Relaxed surfaces of MgMoB4 (P6/mmm)

Miller indices refer to the conventional cell with roughly a = 3.0 Å, c = 7.0 Å. A slab's termination, or an adsorbate's site, needn't be the most stable one. Unless it was free, the lattice is the bulk crystal's, which may come from another functional.

A (0001) slab (16 B, 4 Mg and 4 Mo atoms), relaxed in RPBE:
24
Lattice="3.0242 0 0 0 5.238 0 0 0 28.6916" pbc="T T F"
Mg 0 0 7.364
B 1.512 0.891 9.148
B 1.512 4.347 9.148
B 0 1.754 9.156
B 0 3.484 9.156
Mo 0 0 10.811
Mo 1.512 2.619 10.812
B 1.512 0.874 12.508
B 0 1.748 12.521
B 0 3.49 12.521
B 1.512 4.364 12.508
Mg 0 0 14.345
Mg 1.512 2.619 14.346
B 1.512 0.871 16.171
B 0 1.745 16.184
B 0 3.493 16.184
B 1.512 4.367 16.171
Mo 0 0 17.88
Mo 1.512 2.619 17.881
B 1.512 0.865 19.535
B 0 1.728 19.544
B 0 3.51 19.544
B 1.512 4.373 19.535
Mg 1.512 2.619 21.328

A (0001) slab with N added as an adsorbate (32 B, 8 Mg, 8 Mo and 1 N atoms), relaxed in RPBE with the first 38 atoms held:
49
Lattice="3.0242 5.238 0 -3.0242 5.238 0 0 0 28.6916" pbc="T T F"
Mg 0 0 6.114
Mg 0 5.238 6.114
B 0 1.754 7.906
B 0 3.484 7.906
B -1.512 4.347 7.898
B 1.512 4.347 7.898
B -1.512 6.129 7.898
B 1.512 6.129 7.898
B 0 6.992 7.906
B 0 8.722 7.906
Mo 0 0 9.561
Mo -1.512 2.619 9.562
Mo 1.512 2.619 9.562
Mo 0 5.238 9.561
B 0 1.748 11.271
B 0 3.49 11.271
B -1.512 4.364 11.258
B 1.512 4.364 11.258
B -1.512 6.112 11.258
B 1.512 6.112 11.258
B 0 6.986 11.271
B 0 8.728 11.271
Mg 0 0 13.095
Mg -1.512 2.619 13.096
Mg 1.512 2.619 13.096
Mg 0 5.238 13.095
B 0 1.745 14.934
B 0 3.493 14.934
B -1.512 4.367 14.921
B 1.512 4.367 14.921
B -1.512 6.109 14.921
B 1.512 6.109 14.921
B 0 6.983 14.934
B 0 8.731 14.934
Mo 0 0 16.63
Mo -1.512 2.619 16.631
Mo 1.512 2.619 16.631
Mo 0 5.238 16.63
B 1.486 4.395 18.165
B 0.026 6.935 18.225
B 0.023 1.74 18.275
B 0.016 3.504 18.286
B -1.488 6.131 18.282
B 1.541 6.11 18.278
B 0.018 8.744 18.305
B -1.497 4.41 18.682
N 0.594 9.094 19.726
Mg -1.302 8.129 20.084
Mg -1.22 2.24 20.19

A (0001) slab with N added as an adsorbate (32 B, 8 Mg, 8 Mo and 1 N atoms), relaxed in RPBE with the first 38 atoms held:
49
Lattice="3.0242 5.238 0 -3.0242 5.238 0 0 0 28.6916" pbc="T T F"
Mg 0 0 6.114
Mg 0 5.238 6.114
B 0 1.754 7.906
B 0 3.484 7.906
B -1.512 4.347 7.898
B 1.512 4.347 7.898
B -1.512 6.129 7.898
B 1.512 6.129 7.898
B 0 6.992 7.906
B 0 8.722 7.906
Mo 0 0 9.561
Mo -1.512 2.619 9.562
Mo 1.512 2.619 9.562
Mo 0 5.238 9.561
B 0 1.748 11.271
B 0 3.49 11.271
B -1.512 4.364 11.258
B 1.512 4.364 11.258
B -1.512 6.112 11.258
B 1.512 6.112 11.258
B 0 6.986 11.271
B 0 8.728 11.271
Mg 0 0 13.095
Mg -1.512 2.619 13.096
Mg 1.512 2.619 13.096
Mg 0 5.238 13.095
B 0 1.745 14.934
B 0 3.493 14.934
B -1.512 4.367 14.921
B 1.512 4.367 14.921
B -1.512 6.109 14.921
B 1.512 6.109 14.921
B 0 6.983 14.934
B 0 8.731 14.934
Mo 0 0 16.63
Mo -1.512 2.619 16.631
Mo 1.512 2.619 16.631
Mo 0 5.238 16.63
B 0 3.583 18.146
B -1.509 4.36 18.243
B 1.51 4.36 18.243
B -1.545 6.097 18.266
B 1.546 6.097 18.265
B 0 6.959 18.299
B 0 8.729 18.256
B 0 1.06 19.356
Mg -1.521 2.732 19.941
Mg 1.521 2.733 19.941
N 0 1.611 20.621

A (0001) slab (32 B, 8 Mg and 8 Mo atoms), relaxed in RPBE with the first 38 atoms held:
48
Lattice="3.0242 5.238 0 -3.0242 5.238 0 0 0 28.6916" pbc="T T F"
Mg 0 0 6.114
Mg 0 5.238 6.114
B 0 1.754 7.906
B 0 3.484 7.906
B -1.512 4.347 7.898
B 1.512 4.347 7.898
B -1.512 6.129 7.898
B 1.512 6.129 7.898
B 0 6.992 7.906
B 0 8.722 7.906
Mo 0 0 9.561
Mo -1.512 2.619 9.562
Mo 1.512 2.619 9.562
Mo 0 5.238 9.561
B 0 1.748 11.271
B 0 3.49 11.271
B -1.512 4.364 11.258
B 1.512 4.364 11.258
B -1.512 6.112 11.258
B 1.512 6.112 11.258
B 0 6.986 11.271
B 0 8.728 11.271
Mg 0 0 13.095
Mg -1.512 2.619 13.096
Mg 1.512 2.619 13.096
Mg 0 5.238 13.095
B 0 1.745 14.934
B 0 3.493 14.934
B -1.512 4.367 14.921
B 1.512 4.367 14.921
B -1.512 6.109 14.921
B 1.512 6.109 14.921
B 0 6.983 14.934
B 0 8.731 14.934
Mo 0 0 16.63
Mo -1.512 2.619 16.631
Mo 1.512 2.619 16.631
Mo 0 5.238 16.63
B 0 1.728 18.293
B 0 3.511 18.293
B -1.512 4.375 18.287
B 1.511 4.375 18.286
B -1.513 6.104 18.283
B 1.512 6.104 18.285
B 0 6.966 18.294
B 0 8.75 18.294
Mg 1.511 2.618 20.065
Mg 1.509 7.852 20.06
